Relaxed structures from a DFT study of interstitial B at the (101) twin boundary in C54 TiSi2

They can include metastable forms and reference structures, such as a clean host or a free molecule. Learned potentials proposed many of the starting structures, and made any amorphous part.

A periodic cell (BSi112Ti56), relaxed in r2SCAN with the first 20 atoms held:
169
Lattice="8.228 4.885 0 -8.228 4.885 0 0 0 28.9399" pbc="T T T"
Si 2.457 2.661 0
Ti -3.067 2.868 0
Si -0.41 2.869 0
Si -6.571 5.103 0
Si 1.657 5.103 0
Si -3.704 5.312 0
Ti -1.047 5.31 0
Si 4.524 5.312 0
Ti 7.181 5.31 0
Si 2.457 7.546 0
Ti -3.067 7.753 0
Si -0.41 7.754 0
Ti 1.037 1.695 1.979
Ti -5.151 4.137 1.979
Ti 3.077 4.137 1.979
Ti 1.037 6.58 1.979
Ti 1.037 1.695 26.961
Ti -5.151 4.137 26.961
Ti 3.077 4.137 26.961
Ti 1.037 6.58 26.961
Si 0.292 4.134 2.034
Si -4.403 6.576 2.036
Si 3.824 6.576 2.035
Si 0.291 9.018 2.034
Si -1.76 1.703 2.065
Si -2.351 4.147 2.065
Si 5.877 4.147 2.066
Si -1.759 6.59 2.066
Si -0.305 0.534 4.12
Si -3.8 2.977 4.115
Ti -1.022 2.976 4.121
Si 1.767 2.953 4.09
Si 4.423 2.978 4.122
Si -5.873 5.396 4.089
Ti -3.081 5.422 4.128
Si -0.301 5.422 4.12
Si 2.357 5.396 4.091
Ti 5.147 5.417 4.13
Si 1.767 7.838 4.089
Ti -1.026 7.862 4.128
Si -2.344 1.816 6.191
Si 0.32 1.802 6.174
Si -4.424 4.236 6.171
Ti 1.039 4.243 6.172
Si 3.817 4.233 6.191
Si -1.752 4.258 6.183
Si 6.48 4.258 6.203
Ti -5.136 6.68 6.167
Si -2.356 6.709 6.205
Si 0.322 6.685 6.178
Ti 3.098 6.676 6.169
Ti 1.034 9.127 6.167
Si -0.285 3.088 8.248
Si 2.363 3.085 8.24
Si -6.471 5.515 8.244
Si -3.768 5.504 8.218
Ti -1.005 5.512 8.249
Si 4.429 5.527 8.249
Si -0.286 7.963 8.248
Si 2.373 7.957 8.243
Ti -1.003 0.65 8.276
Ti -3.078 3.075 8.268
Ti 5.157 3.079 8.339
Si 1.776 5.516 8.257
Si -4.581 6.697 10.169
Ti 1.033 1.91 10.335
Si -1.709 2.054 10.335
Ti -5.15 4.321 10.329
Si -2.408 4.38 10.335
Si 0.341 4.352 10.331
Si 5.992 4.623 10.282
Si -1.56 6.643 10.343
Ti 1.059 6.799 10.333
Si 3.838 6.779 10.333
Si 0.31 9.228 10.328
Ti 3.147 4.326 10.355
B -3.08 7.81 10.954
Si -0.289 0.761 12.436
Si -3.829 3.23 12.432
Si 1.747 3.183 12.407
Si -5.884 5.625 12.402
Si -0.266 5.645 12.438
Si 2.368 5.633 12.41
Ti -3.069 5.696 12.413
Ti -1.09 8.081 12.421
Si 1.754 8.075 12.408
Ti -1.043 3.215 12.483
Ti 5.162 5.677 12.488
Si 4.26 3.269 12.709
Si 0.385 2.038 14.483
Ti 3.049 2.035 14.495
Si -2.469 2.23 14.476
Ti -7.19 4.484 14.469
Si -4.503 4.492 14.479
Ti 1.023 4.487 14.472
Si 6.561 4.65 14.466
Si -1.699 4.672 14.464
Si 0.37 6.936 14.475
Ti 3.048 6.945 14.477
Si -2.425 7.076 14.491
Si 3.659 4.528 14.622
Si -0.303 0.768 16.519
Si -3.84 3.21 16.526
Ti -1.06 3.211 16.465
Ti -3.09 5.649 16.489
Si -0.309 5.654 16.522
Ti 5.143 5.652 16.477
Ti -1.058 8.097 16.479
Si 1.74 8.104 16.549
Si 1.735 3.216 16.553
Si 4.402 3.201 16.564
Si -5.891 5.652 16.559
Si 2.316 5.67 16.567
Ti 1.014 1.926 18.613
Si -1.773 1.95 18.582
Ti -5.158 4.368 18.614
Si -2.369 4.391 18.587
Si 0.288 4.366 18.613
Ti 3.067 4.369 18.615
Si 5.859 4.394 18.59
Si -4.441 6.807 18.627
Si -1.774 6.836 18.588
Ti 1.013 6.813 18.614
Si 3.795 6.808 18.615
Si 0.289 9.252 18.614
Ti -1.039 0.659 20.66
Ti -3.096 3.098 20.661
Si -0.321 3.099 20.681
Si 2.35 3.083 20.69
Ti 5.13 3.099 20.664
Si -6.488 5.526 20.688
Si -3.813 5.538 20.684
Ti -1.038 5.542 20.662
Si 1.74 5.526 20.686
Si 4.412 5.54 20.68
Si -0.321 7.984 20.682
Si 2.351 7.968 20.688
Si -2.369 1.827 22.743
Si 0.303 1.812 22.75
Si -1.761 4.27 22.743
Si 6.467 4.27 22.743
Si -2.369 6.712 22.744
Si 0.303 6.697 22.75
Si -4.433 4.254 22.751
Ti 1.019 4.253 22.772
Si 3.795 4.255 22.751
Ti -5.149 6.695 22.772
Ti 3.078 6.695 22.771
Ti 1.02 9.137 22.773
Si -0.31 0.546 24.816
Si -3.813 2.987 24.816
Ti -1.034 2.986 24.814
Si 1.757 2.959 24.849
Si 4.415 2.987 24.816
Si -5.879 5.401 24.85
Ti -3.089 5.427 24.815
Si -0.31 5.431 24.816
Si 2.349 5.401 24.85
Ti 5.139 5.427 24.815
Si 1.757 7.844 24.849
Ti -1.034 7.871 24.814
Si -1.759 1.707 26.874
Si -2.357 4.149 26.874
Si 0.289 4.136 26.904
Si 5.871 4.149 26.874
Si -4.405 6.579 26.904
Si -1.76 6.592 26.874
Si 3.823 6.578 26.904
Si 0.289 9.021 26.904

A periodic cell (BSi112Ti56), relaxed in r2SCAN with the first 20 atoms held:
169
Lattice="8.228 4.885 0 -8.228 4.885 0 0 0 28.9399" pbc="T T T"
Si 2.457 2.661 0
Ti -3.067 2.868 0
Si -0.41 2.869 0
Si -6.571 5.103 0
Si 1.657 5.103 0
Si -3.704 5.312 0
Ti -1.047 5.31 0
Si 4.524 5.312 0
Ti 7.181 5.31 0
Si 2.457 7.546 0
Ti -3.067 7.753 0
Si -0.41 7.754 0
Ti 1.037 1.695 1.979
Ti -5.151 4.137 1.979
Ti 3.077 4.137 1.979
Ti 1.037 6.58 1.979
Ti 1.037 1.695 26.961
Ti -5.151 4.137 26.961
Ti 3.077 4.137 26.961
Ti 1.037 6.58 26.961
Si 0.29 4.134 2.036
Si -4.405 6.576 2.035
Si 3.823 6.577 2.036
Si 0.292 9.017 2.034
Si -1.764 1.704 2.063
Si -2.353 4.147 2.065
Si 5.874 4.146 2.066
Si -1.762 6.589 2.065
Si -0.316 0.531 4.112
Si -3.813 2.979 4.123
Ti -1.032 2.974 4.122
Si 1.763 2.953 4.087
Si 4.417 2.98 4.123
Si -5.877 5.393 4.092
Ti -3.091 5.42 4.126
Si -0.309 5.42 4.121
Si 2.351 5.396 4.093
Ti 5.14 5.42 4.127
Si 1.758 7.836 4.092
Ti -1.032 7.862 4.128
Si 0.33 1.781 6.147
Si -2.369 1.816 6.199
Si -4.43 4.241 6.191
Ti 1.026 4.236 6.165
Si 3.802 4.24 6.191
Si -1.771 4.263 6.183
Si 6.474 4.259 6.199
Ti -5.142 6.683 6.171
Si -2.37 6.708 6.194
Si 0.303 6.679 6.188
Ti 3.083 6.682 6.177
Ti 1.024 9.115 6.173
Si -0.348 3.042 8.138
Si 1.752 5.516 8.246
Ti -1.033 0.629 8.283
Ti -3.094 3.087 8.286
Si 2.351 3.075 8.262
Ti 5.137 3.085 8.287
Si -6.482 5.506 8.252
Si -3.82 5.532 8.259
Ti -1.049 5.532 8.271
Si 4.415 5.52 8.267
Si -0.308 7.96 8.267
Si 2.354 7.951 8.265
Si 0.188 4.297 10.089
Ti 1.034 1.883 10.322
Ti -5.142 4.352 10.33
Si -4.42 6.801 10.333
Si 3.831 6.804 10.321
Si 0.305 9.218 10.338
Si -1.746 1.942 10.355
Si -2.356 4.398 10.361
Ti 3.02 4.361 10.37
Si 5.865 4.391 10.358
Ti 1.034 6.748 10.376
Si -1.767 6.843 10.368
B 1.019 4.678 11.877
Si -0.254 0.788 12.438
Si -3.791 3.215 12.44
Ti -0.979 3.239 12.436
Si 4.413 3.228 12.432
Si -5.831 5.536 12.428
Si 2.575 5.837 12.413
Si 1.704 8.09 12.428
Si 1.894 2.972 12.476
Ti -3.077 5.657 12.471
Ti 5.194 5.656 12.473
Ti -1.052 8.139 12.484
Si -0.475 5.775 12.626
Ti 1.056 4.498 14.414
Ti 3.087 2.039 14.482
Si 0.394 2.054 14.493
Si -2.41 2.226 14.47
Ti -7.169 4.505 14.492
Si -4.485 4.485 14.5
Si 3.741 4.494 14.494
Si -1.689 4.627 14.501
Si 6.579 4.688 14.491
Ti 3.097 6.947 14.509
Si 0.438 6.957 14.536
Si -2.455 7.128 14.479
Si -0.276 0.77 16.538
Si -3.809 3.217 16.547
Ti -1.029 3.209 16.491
Si 1.767 3.219 16.532
Si 4.412 3.217 16.538
Si -0.277 5.648 16.533
Ti -3.058 5.661 16.472
Ti 5.165 5.661 16.478
Ti -1.025 8.095 16.468
Si -5.862 5.661 16.559
Si 2.36 5.655 16.552
Si 1.781 8.109 16.568
Ti 1.039 1.934 18.609
Si -1.754 1.953 18.59
Ti -5.134 4.373 18.619
Si -2.346 4.397 18.588
Si 0.315 4.368 18.617
Ti 3.089 4.37 18.612
Si 5.883 4.396 18.584
Si -4.411 6.812 18.616
Si -1.749 6.838 18.583
Ti 1.039 6.812 18.613
Si 3.813 6.81 18.619
Si 0.314 9.254 18.62
Ti -1.022 0.658 20.662
Ti -3.081 3.102 20.663
Si -0.304 3.099 20.682
Si 2.369 3.086 20.687
Ti 5.15 3.102 20.66
Si -6.47 5.529 20.686
Si -3.798 5.544 20.683
Ti -1.021 5.545 20.661
Si 1.759 5.528 20.689
Si 4.431 5.542 20.682
Si -0.304 7.984 20.682
Si 2.368 7.97 20.689
Si -2.357 1.829 22.743
Si -1.748 4.271 22.743
Si 3.807 4.255 22.75
Si 6.48 4.271 22.743
Si -2.357 6.714 22.742
Si 0.315 1.813 22.751
Si -4.421 4.255 22.75
Ti 1.032 4.254 22.771
Ti -5.138 6.696 22.772
Si 0.315 6.698 22.751
Ti 3.091 6.696 22.773
Ti 1.032 9.14 22.771
Si -0.303 0.546 24.816
Si -3.806 2.989 24.816
Ti -1.027 2.986 24.815
Si 1.763 2.96 24.85
Si 4.422 2.989 24.816
Si -5.872 5.402 24.849
Ti -3.082 5.429 24.814
Si -0.303 5.431 24.816
Si 2.356 5.402 24.849
Ti 5.146 5.429 24.814
Si 1.763 7.845 24.85
Ti -1.027 7.871 24.815
Si -1.757 1.707 26.874
Si -2.355 4.15 26.874
Si 0.291 4.136 26.904
Si 5.873 4.15 26.874
Si -4.403 6.578 26.904
Si -1.758 6.592 26.874
Si 3.825 6.578 26.904
Si 0.29 9.021 26.904

A periodic cell (BSi112Ti56), relaxed in r2SCAN with the first 20 atoms held:
169
Lattice="8.228 4.885 0 -8.228 4.885 0 0 0 28.9399" pbc="T T T"
Si 2.457 2.661 0
Ti -3.067 2.868 0
Si -0.41 2.869 0
Si -6.571 5.103 0
Si 1.657 5.103 0
Si -3.704 5.312 0
Ti -1.047 5.31 0
Si 4.524 5.312 0
Ti 7.181 5.31 0
Si 2.457 7.546 0
Ti -3.067 7.753 0
Si -0.41 7.754 0
Ti 1.037 1.695 1.979
Ti -5.151 4.137 1.979
Ti 3.077 4.137 1.979
Ti 1.037 6.58 1.979
Ti 1.037 1.695 26.961
Ti -5.151 4.137 26.961
Ti 3.077 4.137 26.961
Ti 1.037 6.58 26.961
Si 0.292 4.135 2.034
Si -4.403 6.577 2.036
Si 3.825 6.577 2.036
Si 0.291 9.02 2.035
Si -1.759 1.705 2.065
Si -2.352 4.147 2.065
Si 5.877 4.147 2.065
Si -1.76 6.59 2.064
Si -0.301 0.538 4.122
Si -3.803 2.983 4.12
Ti -1.023 2.98 4.125
Si 1.767 2.954 4.09
Si 4.425 2.982 4.121
Si -5.871 5.397 4.091
Ti -3.08 5.423 4.125
Si -0.302 5.423 4.121
Si 2.357 5.396 4.09
Ti 5.147 5.423 4.125
Si 1.767 7.839 4.09
Ti -1.023 7.864 4.122
Si -2.348 1.82 6.194
Si 0.319 1.801 6.185
Si -4.416 4.245 6.184
Ti 1.036 4.24 6.17
Si 3.809 4.242 6.185
Si -1.746 4.264 6.195
Si 6.48 4.264 6.191
Ti -5.134 6.686 6.168
Si -2.351 6.706 6.193
Si 0.323 6.685 6.179
Ti 3.098 6.686 6.164
Ti 1.035 9.13 6.17
Si -3.791 5.53 8.246
Si 1.773 5.515 8.242
Si 4.437 5.533 8.243
Si -0.306 7.964 8.238
Si 2.37 7.955 8.24
Ti -1.017 0.64 8.272
Ti -3.069 3.092 8.278
Si -0.289 3.077 8.255
Si 2.368 3.071 8.255
Ti 5.154 3.089 8.277
Si -6.463 5.522 8.258
Ti -1.013 5.526 8.278
Si -1.755 1.95 10.329
Ti -5.119 4.344 10.303
Si 0.317 4.357 10.307
Ti 3.121 4.369 10.313
Si 5.88 4.38 10.345
Si -4.392 6.791 10.317
Ti 1.046 6.791 10.316
Si 3.842 6.805 10.317
Si 0.357 9.219 10.28
Ti 1.046 1.911 10.379
Si -2.335 4.388 10.355
Si -1.738 6.827 10.35
Si -0.455 0.646 12.223
Si 1.92 3.446 12.284
Si -3.797 3.201 12.439
Si 4.429 3.191 12.424
Si -5.676 5.482 12.39
Si -0.259 5.618 12.407
Si 2.412 5.758 12.365
Si 1.713 8.089 12.38
Ti -0.989 3.166 12.454
Ti -3.041 5.641 12.467
Ti 5.165 5.641 12.468
Ti -1.036 8.049 12.485
B 1.016 1.811 12.969
Ti 3.003 2.034 14.441
Ti -7.191 4.526 14.43
Si -2.428 2.208 14.487
Si -4.494 4.475 14.503
Ti 1.05 4.463 14.452
Si 3.713 4.471 14.468
Si -1.658 4.631 14.465
Si 6.598 4.692 14.475
Si 0.407 6.916 14.472
Ti 3.078 6.923 14.478
Si -2.459 7.093 14.477
Si 0.274 2.033 14.801
Si -3.851 3.193 16.542
Ti -1.089 3.209 16.529
Si 4.386 3.197 16.511
Ti -3.087 5.635 16.468
Si -0.293 5.639 16.505
Ti 5.128 5.637 16.483
Si -5.894 5.657 16.545
Si 2.341 5.651 16.541
Ti -1.064 8.072 16.463
Si 1.73 8.1 16.526
Si 1.759 3.22 16.57
Si -0.37 0.714 16.662
Si -1.796 1.941 18.617
Ti 1.018 1.916 18.622
Ti -5.163 4.362 18.608
Si -2.376 4.392 18.599
Si 0.286 4.357 18.621
Ti 3.072 4.362 18.61
Si 5.851 4.377 18.587
Si -4.429 6.798 18.615
Si -1.767 6.826 18.581
Ti 1.02 6.8 18.603
Si 3.787 6.801 18.62
Si 0.321 9.226 18.655
Ti -1.04 0.644 20.669
Ti -3.104 3.092 20.669
Si -0.323 3.089 20.687
Si 2.35 3.078 20.688
Ti 5.13 3.09 20.661
Si -6.483 5.521 20.695
Si -3.819 5.533 20.685
Ti -1.042 5.535 20.663
Si 1.739 5.52 20.687
Si 4.409 5.53 20.686
Si -0.33 7.968 20.692
Si 2.349 7.961 20.687
Si -2.368 1.821 22.746
Si -1.762 4.264 22.745
Si 6.465 4.263 22.747
Si -2.37 6.706 22.744
Si 0.303 1.806 22.752
Si -4.435 4.249 22.754
Ti 1.02 4.246 22.773
Si 3.793 4.249 22.753
Ti -5.149 6.69 22.773
Si 0.305 6.688 22.753
Ti 3.078 6.69 22.771
Ti 1.018 9.13 22.773
Si -0.311 0.541 24.818
Si -3.813 2.983 24.817
Ti -1.034 2.982 24.815
Si 1.757 2.956 24.85
Si 4.415 2.983 24.817
Ti -3.09 5.424 24.816
Si -0.311 5.426 24.818
Ti 5.137 5.423 24.817
Si 1.757 7.842 24.85
Ti -1.034 7.867 24.815
Si -5.881 5.399 24.851
Si 2.348 5.399 24.85
Si -1.76 1.705 26.875
Si -2.356 4.148 26.875
Si 0.289 4.135 26.904
Si 5.872 4.148 26.875
Si -4.406 6.578 26.905
Si -1.76 6.59 26.875
Si 3.822 6.578 26.905
Si 0.289 9.02 26.904

A periodic cell (BSi112Ti56), relaxed in r2SCAN with the first 20 atoms held:
169
Lattice="8.228 4.885 0 -8.228 4.885 0 0 0 28.9399" pbc="T T T"
Si 2.457 2.661 0
Ti -3.067 2.868 0
Si -0.41 2.869 0
Si -6.571 5.103 0
Si 1.657 5.103 0
Si -3.704 5.312 0
Ti -1.047 5.31 0
Si 4.524 5.312 0
Ti 7.181 5.31 0
Si 2.457 7.546 0
Ti -3.067 7.753 0
Si -0.41 7.754 0
Ti 1.037 1.695 1.979
Ti -5.151 4.137 1.979
Ti 3.077 4.137 1.979
Ti 1.037 6.58 1.979
Ti 1.037 1.695 26.961
Ti -5.151 4.137 26.961
Ti 3.077 4.137 26.961
Ti 1.037 6.58 26.961
Si 0.293 4.134 2.031
Si -4.403 6.577 2.031
Si 3.824 6.577 2.032
Si 0.293 9.02 2.03
Si -1.759 1.706 2.061
Si -2.35 4.148 2.061
Si 5.878 4.148 2.06
Si -1.761 6.591 2.06
Si -0.3 0.54 4.112
Si -3.8 2.986 4.111
Ti -1.02 2.982 4.115
Si 1.772 2.956 4.081
Si 4.43 2.985 4.11
Si -5.872 5.399 4.083
Ti -3.078 5.426 4.118
Si -0.303 5.423 4.113
Si 2.358 5.399 4.085
Ti 5.147 5.427 4.114
Si 1.771 7.842 4.08
Ti -1.019 7.864 4.113
Ti -5.119 6.693 6.15
Ti 1.037 9.124 6.148
Si -2.346 1.826 6.181
Si 0.325 1.804 6.165
Si -4.408 4.249 6.168
Ti 1.04 4.245 6.153
Si -1.741 4.27 6.185
Si 3.815 4.252 6.172
Si 6.478 4.27 6.166
Si -2.347 6.709 6.184
Si 0.337 6.68 6.162
Ti 3.1 6.69 6.156
Ti -1.01 0.639 8.231
Si -0.285 3.089 8.226
Si 2.391 3.096 8.224
Si -6.41 5.534 8.183
Si -3.784 5.542 8.245
Si 1.758 5.519 8.236
Si 4.424 5.533 8.235
Si -0.345 7.945 8.183
Si 2.386 7.956 8.237
Ti -3.082 3.099 8.262
Ti 5.163 3.096 8.268
Ti -1.015 5.529 8.278
Si 0.507 9.174 10.072
Ti 1.087 1.924 10.252
Si -1.814 1.987 10.251
Si 0.305 4.345 10.32
Ti -5.096 4.356 10.317
Si -2.341 4.407 10.348
Ti 3.097 4.357 10.328
Si 5.872 4.386 10.334
Si -4.384 6.801 10.327
Ti 1.051 6.769 10.321
Si 3.808 6.792 10.324
Si -1.718 6.844 10.372
Si -0.359 0.702 11.757
Ti -1.051 3.118 12.443
Si -3.831 3.181 12.439
Si 1.724 3.174 12.4
Si 4.388 3.187 12.435
Si -5.863 5.631 12.379
Si -0.305 5.628 12.439
Si 2.343 5.622 12.405
Ti 5.157 5.627 12.427
Si 1.734 8.086 12.398
Ti -3.08 5.621 12.47
Ti -1.046 8.132 12.504
B -0.938 0.923 13.544
Ti 3.033 2.017 14.473
Ti -7.287 4.49 14.476
Si -4.55 4.461 14.479
Ti 1.029 4.467 14.481
Si 3.712 4.461 14.489
Si -1.661 4.575 14.481
Si 0.385 6.907 14.492
Ti 3.07 6.898 14.477
Si -2.455 7.017 14.483
Si 0.368 2.064 14.63
Si -2.422 2.16 14.55
Si 6.314 4.529 14.669
Ti -3.095 5.621 16.495
Si -0.315 5.622 16.535
Ti -1.045 8.052 16.544
Si -0.349 0.751 16.633
Si -3.879 3.199 16.555
Ti -1.074 3.199 16.56
Si 1.744 3.214 16.589
Si 4.375 3.179 16.556
Si -5.907 5.639 16.559
Si 2.331 5.648 16.567
Ti 5.088 5.643 16.57
Si 1.725 8.086 16.554
Si -1.783 1.928 18.641
Ti 1.01 1.913 18.644
Ti -5.167 4.359 18.628
Si -2.377 4.375 18.617
Si 0.284 4.356 18.642
Ti 3.069 4.358 18.632
Si 5.855 4.369 18.631
Si -4.447 6.792 18.638
Si -1.782 6.811 18.618
Ti 1.003 6.801 18.629
Si 3.78 6.802 18.649
Si 0.298 9.239 18.653
Ti -1.04 0.643 20.696
Ti -3.111 3.09 20.693
Si -0.33 3.088 20.705
Si 2.343 3.078 20.706
Ti 5.119 3.084 20.69
Si -6.49 5.52 20.712
Si -3.819 5.528 20.701
Ti -1.044 5.531 20.687
Si 1.736 5.518 20.704
Si 4.41 5.528 20.704
Si -0.335 7.969 20.705
Si 2.34 7.962 20.706
Si -2.371 1.818 22.763
Si 0.303 1.806 22.768
Si -4.44 4.249 22.768
Ti 1.014 4.246 22.787
Si 3.787 4.249 22.767
Si -1.767 4.26 22.761
Si 6.459 4.26 22.764
Ti -5.149 6.69 22.785
Si -2.371 6.703 22.761
Si 0.302 6.689 22.765
Ti 3.077 6.69 22.784
Ti 1.012 9.13 22.787
Si -0.315 0.541 24.827
Si -3.813 2.982 24.826
Ti -1.033 2.982 24.825
Si 4.416 2.982 24.826
Ti -3.095 5.422 24.827
Si -0.315 5.426 24.826
Ti 5.133 5.422 24.827
Ti -1.033 7.866 24.826
Si 1.757 2.957 24.857
Si -5.885 5.4 24.858
Si 2.344 5.399 24.857
Si 1.757 7.842 24.857
Si -1.763 1.705 26.88
Si -2.356 4.147 26.879
Si 0.29 4.135 26.908
Si 5.873 4.147 26.88
Si -4.408 6.578 26.91
Si -1.762 6.589 26.88
Si 3.82 6.578 26.909
Si 0.29 9.02 26.908

A periodic cell (BSi112Ti56), relaxed in r2SCAN with the first 20 atoms held:
169
Lattice="8.228 4.885 0 -8.228 4.885 0 0 0 28.9399" pbc="T T T"
Si 2.457 2.661 0
Ti -3.067 2.868 0
Si -0.41 2.869 0
Si -6.571 5.103 0
Si 1.657 5.103 0
Si -3.704 5.312 0
Ti -1.047 5.31 0
Si 4.524 5.312 0
Ti 7.181 5.31 0
Si 2.457 7.546 0
Ti -3.067 7.753 0
Si -0.41 7.754 0
Ti 1.037 1.695 1.979
Ti -5.151 4.137 1.979
Ti 3.077 4.137 1.979
Ti 1.037 6.58 1.979
Ti 1.037 1.695 26.961
Ti -5.151 4.137 26.961
Ti 3.077 4.137 26.961
Ti 1.037 6.58 26.961
Si 0.292 4.135 2.033
Si -4.405 6.577 2.033
Si 3.823 6.577 2.034
Si 0.291 9.02 2.033
Si -1.761 1.705 2.062
Si -2.353 4.147 2.062
Si 5.875 4.148 2.062
Si -1.761 6.59 2.062
Si -0.308 0.541 4.117
Si -3.806 2.984 4.117
Ti -1.027 2.98 4.117
Si 1.763 2.955 4.086
Si 4.421 2.983 4.117
Si -5.877 5.398 4.087
Ti -3.087 5.424 4.118
Si -0.308 5.425 4.117
Si 2.351 5.398 4.086
Ti 5.141 5.424 4.117
Si 1.763 7.84 4.085
Ti -1.027 7.866 4.117
Si -2.36 1.819 6.184
Si 0.314 1.804 6.178
Si -4.427 4.248 6.179
Ti 1.026 4.245 6.159
Si 3.802 4.248 6.177
Si -1.755 4.261 6.182
Si 6.474 4.264 6.182
Ti -5.138 6.689 6.158
Si -2.357 6.703 6.184
Si 0.316 6.689 6.175
Ti 3.09 6.689 6.158
Ti 1.026 9.13 6.157
Si -0.313 3.082 8.242
Si 2.363 3.076 8.239
Si -6.472 5.52 8.236
Si -3.804 5.53 8.244
Si 1.754 5.517 8.238
Si 4.421 5.533 8.242
Si -0.316 7.971 8.233
Si 2.358 7.96 8.241
Ti -1.029 0.646 8.259
Ti -3.089 3.088 8.261
Ti 5.138 3.092 8.259
Ti -1.022 5.526 8.255
Si -1.754 1.94 10.335
Ti 1.036 1.915 10.314
Ti -5.143 4.359 10.317
Si -2.354 4.375 10.327
Si 0.312 4.352 10.307
Ti 3.079 4.358 10.317
Si 5.849 4.394 10.32
Si -4.422 6.803 10.316
Si -1.778 6.811 10.3
Ti 1.037 6.795 10.312
Si 3.813 6.795 10.308
Si 0.325 9.235 10.278
Si -0.273 0.771 12.336
Si -3.836 3.205 12.388
Si 1.757 3.196 12.384
Si 4.407 3.203 12.408
Si -5.867 5.648 12.381
Ti -3.07 5.631 12.413
Si -0.283 5.615 12.368
Si 2.374 5.635 12.389
Ti -1.062 8.09 12.379
Si 1.79 8.085 12.365
Ti -1.052 3.199 12.456
Ti 5.165 5.654 12.452
Si 0.364 1.999 14.47
Ti 3.05 2.028 14.47
Si -2.538 2.341 14.47
Ti -7.202 4.442 14.47
Ti 1.043 4.444 14.47
Si -4.484 4.48 14.47
Si 3.751 4.47 14.47
Si -1.639 4.683 14.47
Si 6.663 4.971 14.47
Si 0.533 6.82 14.471
Ti 3.079 6.918 14.47
Si -2.525 7.006 14.47
B -0.912 8.074 14.47
Ti -1.052 3.199 16.483
Si 4.407 3.203 16.532
Ti -3.07 5.631 16.526
Ti 5.165 5.654 16.488
Si -0.273 0.771 16.603
Si -3.835 3.205 16.551
Si 1.755 3.196 16.556
Si -5.866 5.648 16.559
Si -0.284 5.615 16.572
Si 2.376 5.635 16.551
Ti -1.061 8.089 16.56
Si 1.789 8.085 16.575
Si -1.754 1.94 18.604
Ti 1.036 1.915 18.625
Ti -5.143 4.359 18.623
Si -2.354 4.374 18.612
Si 0.312 4.352 18.632
Ti 3.079 4.359 18.623
Si 5.849 4.394 18.619
Si -4.423 6.803 18.623
Si -1.779 6.81 18.639
Ti 1.037 6.796 18.627
Si 3.813 6.795 18.631
Si 0.326 9.235 18.662
Ti -1.029 0.646 20.681
Ti -3.089 3.087 20.679
Si -0.312 3.082 20.698
Si 2.363 3.076 20.701
Ti 5.139 3.091 20.681
Si -6.472 5.52 20.704
Si -3.804 5.53 20.696
Ti -1.022 5.525 20.684
Si 1.753 5.518 20.702
Si 4.422 5.533 20.697
Si -0.317 7.97 20.707
Si 2.358 7.96 20.699
Si -2.361 1.819 22.756
Si 0.314 1.805 22.762
Si -4.427 4.248 22.761
Ti 1.026 4.245 22.781
Si 3.801 4.248 22.762
Si -1.755 4.261 22.757
Si 6.474 4.263 22.758
Ti -5.139 6.689 22.782
Si -2.358 6.703 22.756
Si 0.316 6.69 22.765
Ti 3.089 6.69 22.781
Ti 1.026 9.13 22.783
Si -0.308 0.54 24.823
Si -3.806 2.983 24.823
Ti -1.027 2.98 24.823
Si 4.422 2.983 24.823
Ti -3.087 5.423 24.822
Si -0.308 5.425 24.823
Ti 5.141 5.423 24.823
Ti -1.027 7.866 24.823
Si 1.763 2.956 24.855
Si -5.877 5.398 24.854
Si 2.351 5.398 24.854
Si 1.762 7.841 24.855
Si -1.76 1.705 26.878
Si -2.354 4.147 26.878
Si 0.292 4.135 26.907
Si 5.874 4.148 26.878
Si -4.406 6.577 26.907
Si -1.76 6.59 26.878
Si 3.822 6.577 26.907
Si 0.292 9.02 26.907
